Relaxed structures: F-43m GaP(110) on I-42d CuGaS2(110)

2 cells of GaP(110) on 1 of CuGaS2(110), with [1-12] along [1-11]; the film is strained by −2.4% and −3.7% in the plane and +2.1% along its normal. The learned potential PET-MAD placed the film on the substrate, for up to three pairs of terminations. DFT then relaxed up to 6 Å on each side of the interface, with the rest of the substrate held and the rest of the film rigid, and the same atoms of each slab alone.

The interface (12 Cu, 32 Ga, 20 P and 24 S atoms), relaxed in r2SCAN+rVV10:
88
Lattice="6.4373 0 0 -2.0646 6.0972 0 0 0 53.76" pbc="T T F"
S 3.248 2.337 6.51
S -1.048 5.406 6.835
Ga 2.928 0.373 7.355
Cu 5.068 3.237 7.364
Cu 2.353 2.87 8.532
S 0.088 2.283 8.743
S 2.195 5.25 8.71
Ga 4.312 6.092 8.707
S 3.263 2.287 10.576
Ga -1.013 3.061 10.586
S -1.018 5.346 10.594
Cu 1.143 6.093 10.572
Cu 0 0 12.463
S 0.029 2.285 12.464
Ga 2.186 3.049 12.463
S 2.218 5.337 12.461
Ga 3.219 0 14.338
S 3.25 2.288 14.34
Cu -1.032 3.049 14.338
S -1.003 5.334 14.336
Ga 0 0 16.214
S 0.031 2.288 16.212
Cu 2.186 3.049 16.214
S 2.216 5.334 16.216
Cu 3.219 0 18.09
S 3.248 2.285 18.088
Ga -1.032 3.049 18.09
S -1.001 5.337 18.092
Cu 0 0 19.966
S 0.029 2.285 19.967
Ga 2.186 3.049 19.966
S 2.218 5.337 19.964
Ga 3.219 0 21.841
S 3.25 2.288 21.843
Cu -1.032 3.049 21.841
S -1.003 5.334 21.84
S 0.03 2.288 23.725
Cu 2.187 3.049 23.718
S 2.211 5.331 23.715
Ga 4.363 6.095 23.708
S 3.242 2.274 25.59
Ga 5.379 3.065 25.579
S -1.004 5.343 25.577
Cu 1.15 6.087 25.593
S 0.076 2.244 27.44
S 2.226 5.327 27.44
Ga 2.275 3.067 27.514
Cu -2.044 6.04 27.5
P -0.981 5.321 29.308
P 3.334 2.192 29.385
Ga 1.207 5.961 29.426
Ga -0.946 3.049 29.458
P 0.128 2.185 31.341
P 2.328 5.257 31.349
Ga -1.904 5.964 31.327
Ga 2.307 2.951 31.361
P 3.35 2.198 33.31
Ga -0.899 2.943 33.308
P -0.903 5.25 33.314
Ga 1.284 5.984 33.31
P 0.132 2.199 35.272
Ga 2.317 2.941 35.272
P 2.318 5.248 35.272
Ga -1.934 5.989 35.272
P 3.351 2.199 37.233
Ga -0.902 2.941 37.233
P -0.9 5.248 37.233
Ga 1.285 5.989 37.233
P 0.132 2.199 39.195
Ga 2.317 2.941 39.195
P 2.318 5.248 39.195
Ga -1.934 5.989 39.195
P 3.351 2.199 41.157
Ga -0.902 2.941 41.157
P -0.9 5.248 41.157
Ga 1.285 5.989 41.157
P 0.111 2.215 43.136
Ga 2.302 2.954 43.087
P 2.298 5.264 43.136
Ga -1.949 6.002 43.087
P 3.348 2.205 45.042
P -0.903 5.253 45.042
Ga -0.898 2.942 45.158
Ga 1.289 5.991 45.158
Ga 6.255 0.118 46.65
Ga 2.004 3.167 46.65
P -0.021 2.311 47.275
P 2.166 5.359 47.275

The strained slab of F-43m GaP(110) alone (20 Ga and 20 P atoms), relaxed in r2SCAN+rVV10:
40
Lattice="6.4373 0 0 -2.0646 6.0972 0 0 0 32" pbc="T T F"
P 3.193 2.311 6.926
P -1.058 5.359 6.926
Ga 3.032 0.118 7.558
Ga 5.218 3.166 7.558
Ga 2.325 2.933 9.044
Ga -1.927 5.982 9.044
P 0.127 2.201 9.159
P 2.314 5.249 9.159
P 3.328 2.214 11.07
Ga -0.916 2.949 11.12
P -0.923 5.263 11.07
Ga 1.27 5.998 11.12
P 0.129 2.2 13.057
Ga 2.314 2.941 13.057
P 2.316 5.248 13.057
Ga -1.937 5.99 13.057
P 3.348 2.2 15.019
Ga -0.905 2.941 15.019
P -0.903 5.248 15.019
Ga 1.282 5.99 15.019
P 0.129 2.2 16.98
Ga 2.314 2.941 16.98
P 2.316 5.248 16.98
Ga -1.937 5.99 16.98
P 3.348 2.2 18.942
Ga -0.905 2.941 18.942
P -0.903 5.248 18.942
Ga 1.282 5.99 18.942
P 0.108 2.216 20.921
Ga 2.299 2.954 20.872
P 2.294 5.264 20.921
Ga -1.952 6.003 20.872
P 3.345 2.205 22.827
P -0.906 5.254 22.827
Ga -0.901 2.943 22.943
Ga 1.286 5.991 22.943
Ga 6.252 0.119 24.435
Ga 2.001 3.167 24.435
P -0.024 2.311 25.06
P 2.163 5.36 25.06
